Relaxed crystal structures

LaTaN2 (R-3m), relaxed in r2SCAN:
{"group": "R-3m", "cell": {"a": 3.255, "c": 17.569}, "sites": [["La", "3a", 0, 0, 0], ["Ta", "3b", 0, 0, 0.5], ["N", "6c", 0, 0, 0.2296]]}

La3Hf4N8 (R-3m), relaxed in r2SCAN:
{"group": "R-3m", "cell": {"a": 6.583, "c": 17.732}, "sites": [["La", "9e", 0.5, 0, 0], ["Hf", "3b", 0, 0, 0.5], ["Hf", "9d", 0.5, 0, 0.5], ["N", "6c", 0, 0, 0.2347], ["N", "18h", 0.497, 0.503, 0.2331]]}

CeHfN2 (R-3m), relaxed in r2SCAN:
{"group": "R-3m", "cell": {"a": 3.291, "c": 17.269}, "sites": [["Ce", "3a", 0, 0, 0], ["Hf", "3b", 0, 0, 0.5], ["N", "6c", 0, 0, 0.2363]]}

Sr2Th3Hf5N10 (C2/m), relaxed in r2SCAN:
{"group": "C2/m", "cell": {"a": 24.205, "b": 3.331, "c": 7.016, "beta": 94.54}, "sites": [["Th", "2a", 0, 0, 0], ["Th", "4i", 0.5994, 0, 0.8031], ["Sr", "4i", 0.2012, 0, 0.5981], ["Hf", "2c", 0, 0, 0.5], ["Hf", "4i", 0.6011, 0, 0.2993], ["Hf", "4i", 0.2008, 0, 0.1015], ["N", "4i", 0.5062, 0, 0.2855], ["N", "4i", 0.1068, 0, 0.0851], ["N", "4i", 0.0943, 0, 0.5221], ["N", "4i", 0.7048, 0, 0.8839], ["N", "4i", 0.6929, 0, 0.3095]]}

Sr2Th3Hf5N10 (C2/m), relaxed in PBEsol:
{"group": "C2/m", "cell": {"a": 24.032, "b": 3.314, "c": 6.944, "beta": 94.81}, "sites": [["Th", "2a", 0, 0, 0], ["Th", "4i", 0.6002, 0, 0.8009], ["Sr", "4i", 0.2013, 0, 0.5969], ["Hf", "2c", 0, 0, 0.5], ["Hf", "4i", 0.601, 0, 0.2987], ["Hf", "4i", 0.2008, 0, 0.1013], ["N", "4i", 0.5053, 0, 0.2815], ["N", "4i", 0.1061, 0, 0.0802], ["N", "4i", 0.0946, 0, 0.5232], ["N", "4i", 0.7045, 0, 0.8821], ["N", "4i", 0.6929, 0, 0.3098]]}

Ca2Th3Hf5N10 (C2/m), no spin, relaxed in r2SCAN:
{"group": "C2/m", "cell": {"a": 23.952, "b": 3.319, "c": 6.905, "beta": 95.46}, "sites": [["Th", "2a", 0, 0, 0], ["Th", "4i", 0.6008, 0, 0.8051], ["Ca", "4i", 0.2018, 0, 0.5977], ["Hf", "2c", 0, 0, 0.5], ["Hf", "4i", 0.6025, 0, 0.3044], ["Hf", "4i", 0.2025, 0, 0.1091], ["N", "4i", 0.507, 0, 0.2856], ["N", "4i", 0.1084, 0, 0.0888], ["N", "4i", 0.0976, 0, 0.528], ["N", "4i", 0.7043, 0, 0.8771], ["N", "4i", 0.697, 0, 0.3239]]}

Sr2Pa3Hf5N10 (C2/m), no spin, relaxed in r2SCAN:
{"group": "C2/m", "cell": {"a": 23.874, "b": 3.277, "c": 6.937, "beta": 94.71}, "sites": [["Pa", "2a", 0, 0, 0], ["Pa", "4i", 0.5977, 0, 0.8057], ["Sr", "4i", 0.2007, 0, 0.5996], ["Hf", "2c", 0, 0, 0.5], ["Hf", "4i", 0.6001, 0, 0.3017], ["Hf", "4i", 0.1991, 0, 0.0995], ["N", "4i", 0.5047, 0, 0.2791], ["N", "4i", 0.1045, 0, 0.08], ["N", "4i", 0.094, 0, 0.5319], ["N", "4i", 0.7023, 0, 0.8831], ["N", "4i", 0.6925, 0, 0.3106]]}

AcHf2N3 (P-3m1), relaxed in PBEsol:
{"group": "P-3m1", "cell": {"a": 3.3, "c": 8.686}, "sites": [["Ac", "1a", 0, 0, 0], ["Hf", "2d", "2/3", "1/3", 0.3467], ["N", "2d", "1/3", "2/3", 0.2213], ["N", "1b", 0, 0, 0.5]]}

Sr2Pa3Hf5N10 (C2/m), relaxed in r2SCAN:
{"group": "C2/m", "cell": {"a": 23.875, "b": 3.277, "c": 6.937, "beta": 94.71}, "sites": [["Pa", "2a", 0, 0, 0], ["Pa", "4i", 0.5977, 0, 0.8056], ["Sr", "4i", 0.2007, 0, 0.5996], ["Hf", "2c", 0, 0, 0.5], ["Hf", "4i", 0.6001, 0, 0.3017], ["Hf", "4i", 0.1991, 0, 0.0994], ["N", "4i", 0.5047, 0, 0.2791], ["N", "4i", 0.1045, 0, 0.08], ["N", "4i", 0.094, 0, 0.5319], ["N", "4i", 0.7023, 0, 0.8831], ["N", "4i", 0.6925, 0, 0.3106]]}

La3Sc2Hf5N10 (C2/m), no spin, relaxed in r2SCAN:
{"group": "C2/m", "cell": {"a": 23.774, "b": 3.294, "c": 6.828, "beta": 95.98}, "sites": [["La", "2a", 0, 0, 0], ["La", "4i", 0.6009, 0, 0.81], ["Sc", "4i", 0.2028, 0, 0.6009], ["Hf", "2c", 0, 0, 0.5], ["Hf", "4i", 0.6041, 0, 0.3146], ["Hf", "4i", 0.2029, 0, 0.1111], ["N", "4i", 0.5101, 0, 0.2911], ["N", "4i", 0.1106, 0, 0.1006], ["N", "4i", 0.1019, 0, 0.5308], ["N", "4i", 0.7057, 0, 0.8663], ["N", "4i", 0.7029, 0, 0.3524]]}

LaHf2N3 (Immm), relaxed in PBEsol:
{"group": "Immm", "cell": {"a": 3.418, "b": 4.376, "c": 11.203}, "sites": [["La", "2c", 0.5, 0.5, 0], ["Hf", "4i", 0, 0, 0.1855], ["N", "2a", 0, 0, 0], ["N", "4j", 0.5, 0, 0.3078]]}

La3Y2Hf5N10 (C2/m), relaxed in PBEsol:
{"group": "C2/m", "cell": {"a": 23.881, "b": 3.306, "c": 6.854, "beta": 95.51}, "sites": [["La", "2a", 0, 0, 0], ["La", "4i", 0.5993, 0, 0.8091], ["Y", "4i", 0.2004, 0, 0.6041], ["Hf", "2c", 0, 0, 0.5], ["Hf", "4i", 0.6017, 0, 0.3099], ["Hf", "4i", 0.2013, 0, 0.1064], ["N", "4i", 0.5084, 0, 0.2875], ["N", "4i", 0.1087, 0, 0.0959], ["N", "4i", 0.0975, 0, 0.5274], ["N", "4i", 0.7055, 0, 0.8747], ["N", "4i", 0.6993, 0, 0.3393]]}

La3Y2Hf5N10 (C2/m), relaxed in r2SCAN:
{"group": "C2/m", "cell": {"a": 24.057, "b": 3.328, "c": 6.911, "beta": 95.42}, "sites": [["La", "2a", 0, 0, 0], ["La", "4i", 0.5991, 0, 0.8097], ["Y", "4i", 0.2003, 0, 0.6045], ["Hf", "2c", 0, 0, 0.5], ["Hf", "4i", 0.6015, 0, 0.3097], ["Hf", "4i", 0.2013, 0, 0.1063], ["N", "4i", 0.509, 0, 0.29], ["N", "4i", 0.1094, 0, 0.0984], ["N", "4i", 0.0976, 0, 0.5261], ["N", "4i", 0.7058, 0, 0.8753], ["N", "4i", 0.6995, 0, 0.3391]]}

La3Y2Hf5N10 (R-3m), relaxed in r2SCAN:
{"group": "R-3m", "cell": {"a": 3.323, "c": 86.269}, "sites": [["La", "3a", 0, 0, 0], ["La", "6c", 0, 0, 0.2011], ["Y", "6c", 0, 0, 0.3994], ["Hf", "3b", 0, 0, 0.5], ["Hf", "6c", 0, 0, 0.0983], ["Hf", "6c", 0, 0, 0.2994], ["N", "6c", 0, 0, 0.0491], ["N", "6c", 0, 0, 0.153], ["N", "6c", 0, 0, 0.2503], ["N", "6c", 0, 0, 0.3546], ["N", "6c", 0, 0, 0.4443]]}

La3Y2Hf5N10 (R3m), relaxed in r2SCAN:
{"group": "R3m", "cell": {"a": 3.326, "c": 86.374}, "sites": [["La", "3a", 0, 0, 0], ["La", "3a", 0, 0, 0.0993], ["La", "3a", 0, 0, 0.8981], ["Y", "3a", 0, 0, 0.4987], ["Y", "3a", 0, 0, 0.2985], ["Hf", "3a", 0, 0, 0.7007], ["Hf", "3a", 0, 0, 0.399], ["Hf", "3a", 0, 0, 0.8], ["Hf", "3a", 0, 0, 0.1975], ["Hf", "3a", 0, 0, 0.5989], ["N", "3a", 0, 0, 0.3554], ["N", "3a", 0, 0, 0.0499], ["N", "3a", 0, 0, 0.7444], ["N", "3a", 0, 0, 0.4539], ["N", "3a", 0, 0, 0.1484], ["N", "3a", 0, 0, 0.849], ["N", "3a", 0, 0, 0.5435], ["N", "3a", 0, 0, 0.2526], ["N", "3a", 0, 0, 0.9468], ["N", "3a", 0, 0, 0.6469]]}
